Relaxed surfaces of LuCuO3 (P63cm)

Miller indices refer to the conventional cell with roughly a = 6.0 Å, c = 11.1 Å. A slab's termination, or an adsorbate's site, needn't be the most stable one. Unless it was free, the lattice is the bulk crystal's, which may come from another functional.

A (11-20) slab (24 Cu, 24 Lu and 72 O atoms), relaxed in r2SCAN+U with the first 42 atoms held:
120
Lattice="10.5301 0 0 0 10.9554 0 0 0 26.6778" pbc="T T F"
O 3.51 0.196 11.819
O 7.02 0.196 11.819
Lu 3.51 2.538 11.819
Lu 7.02 2.538 11.819
Lu 0 3.007 11.819
O 0 5.244 11.819
O 3.51 5.674 11.819
O 7.02 5.674 11.819
Lu 3.51 8.015 11.819
Lu 7.02 8.015 11.819
Lu 0 8.485 11.819
O 0 10.722 11.819
O 5.265 3.665 12.692
Cu 1.753 5.476 12.831
Cu 5.265 5.476 12.834
Cu 8.777 5.476 12.831
O 1.629 7.283 12.759
O 8.901 7.283 12.759
O 1.877 3.665 12.902
O 8.654 3.665 12.902
O 5.265 7.283 12.978
O 0 1.806 13.7
O 3.388 9.143 13.775
O 7.142 9.143 13.775
Cu 0 10.954 13.844
Cu 3.512 10.954 13.846
Cu 7.018 10.954 13.846
O 3.636 1.806 13.919
O 6.894 1.806 13.919
O 0 9.143 13.986
O 1.755 0.196 14.859
O 8.775 0.196 14.859
Lu 1.755 2.538 14.859
Lu 8.775 2.538 14.859
Lu 5.265 3.007 14.859
O 5.265 5.244 14.859
O 1.755 5.674 14.859
O 8.775 5.674 14.859
Lu 1.755 8.015 14.859
Lu 8.775 8.015 14.859
Lu 5.265 8.485 14.859
O 5.265 10.722 14.859
O 0 1.789 7.663
O 3.401 9.175 7.837
O 7.129 9.175 7.837
O 3.604 1.846 7.858
O 6.926 1.846 7.858
Cu 3.505 0.029 8
Cu 7.025 0.029 8
O 0 9.124 8.015
Cu 0 10.948 7.996
O 1.756 0.168 8.615
O 8.774 0.168 8.615
O 5.265 10.817 8.589
Lu 1.736 2.454 8.785
Lu 8.794 2.454 8.785
Lu 5.265 2.891 8.815
Lu 1.777 8.098 8.826
Lu 8.753 8.098 8.826
Lu 5.265 8.596 8.813
O 5.265 5.107 9.024
O 1.764 5.781 8.973
O 8.766 5.781 8.973
O 0 3.692 9.598
Cu 0 5.532 9.711
Cu 3.512 5.462 9.691
Cu 7.018 5.462 9.691
O 3.705 7.282 9.691
O 6.825 7.282 9.691
O 3.317 3.648 9.832
O 7.213 3.648 9.832
O 0 7.329 9.95
O 5.265 1.827 10.704
O 1.891 9.131 10.774
O 8.639 9.131 10.774
O 1.62 1.785 10.87
O 8.91 1.785 10.87
Cu 5.265 0.033 10.984
O 5.265 9.178 10.95
Cu 1.757 10.935 10.96
Cu 8.773 10.935 10.96
O 0 3.7 15.727
Cu 0 5.51 15.694
Cu 3.508 5.458 15.718
Cu 7.022 5.458 15.718
O 3.645 7.262 15.808
O 6.885 7.262 15.808
O 3.374 3.653 15.904
O 7.156 3.653 15.904
O 0 7.305 15.974
O 5.265 1.851 16.728
O 1.948 9.126 16.846
O 8.582 9.126 16.846
Cu 5.265 0.055 16.967
O 1.56 1.804 16.987
O 8.97 1.804 16.987
Cu 1.753 10.939 16.987
Cu 8.777 10.939 16.987
O 5.265 9.169 17.079
O 3.501 0.303 17.705
O 7.029 0.303 17.705
O 0 10.584 17.654
Lu 3.488 2.62 17.851
Lu 7.042 2.62 17.851
Lu 0 3.119 17.864
Lu 3.529 7.932 17.893
Lu 7.001 7.932 17.893
Lu 0 8.368 17.863
O 0 5.339 18.089
O 3.509 5.646 18.062
O 7.021 5.646 18.062
O 5.265 3.646 18.663
Cu 1.76 5.507 18.677
Cu 5.265 5.47 18.681
Cu 8.77 5.507 18.677
O 1.864 3.697 18.841
O 8.666 3.697 18.841
O 1.661 7.323 18.82
O 8.869 7.323 18.82
O 5.265 7.267 19.014

A (10-10) slab (12 Cu, 12 Lu and 36 O atoms), relaxed in r2SCAN+U with the first 20 atoms held:
60
Lattice="6.0795 0 0 0 10.9554 0 0 0 24.2582" pbc="T T F"
O 2.1 1.806 11.125
O 3.98 7.283 11.125
Cu 4.052 5.476 11.25
Cu 2.027 10.954 11.25
O 0 0.196 11.252
Lu 0 2.538 11.252
O 0 5.674 11.252
Lu 0 8.015 11.252
O 4.123 3.665 11.373
O 1.956 9.143 11.373
O 1.083 3.665 12.885
O 4.996 9.143 12.885
O 3.04 0.196 13.007
Lu 3.04 2.538 13.007
Cu 1.012 5.476 13.008
O 3.04 5.674 13.007
Lu 3.04 8.015 13.007
Cu 5.067 10.954 13.008
O 5.139 1.806 13.133
O 0.94 7.283 13.133
O 6.035 0.264 7.664
O 0.044 5.742 7.664
Lu 6.048 2.482 7.843
O 4.328 3.738 7.787
Lu 0.032 7.96 7.843
O 1.751 9.215 7.787
O 2.021 1.813 7.924
O 4.059 7.29 7.924
Cu 1.75 0.035 8.107
Cu 4.329 5.512 8.107
Lu 3.037 2.996 9.423
Lu 3.042 8.473 9.423
O 4.931 1.782 9.514
O 0.851 3.656 9.482
O 3.006 5.247 9.468
Cu 0.984 5.465 9.482
O 1.149 7.259 9.514
O 5.228 9.133 9.482
O 3.074 10.725 9.468
Cu 5.096 10.943 9.482
O 1.891 1.782 14.744
O 4.189 7.259 14.744
Lu 6.077 2.996 14.835
O 3.891 3.656 14.777
O 6.046 5.247 14.79
Cu 4.024 5.465 14.777
Lu 0.003 8.473 14.835
O 2.189 9.133 14.777
O 0.034 10.725 14.79
Cu 2.056 10.943 14.777
Cu 4.79 0.035 16.152
Cu 1.29 5.512 16.152
O 5.06 1.813 16.334
O 1.019 7.29 16.334
Lu 3.008 2.482 16.415
Lu 3.071 7.96 16.415
O 1.288 3.738 16.471
O 4.791 9.215 16.471
O 2.995 0.264 16.594
O 3.084 5.742 16.594
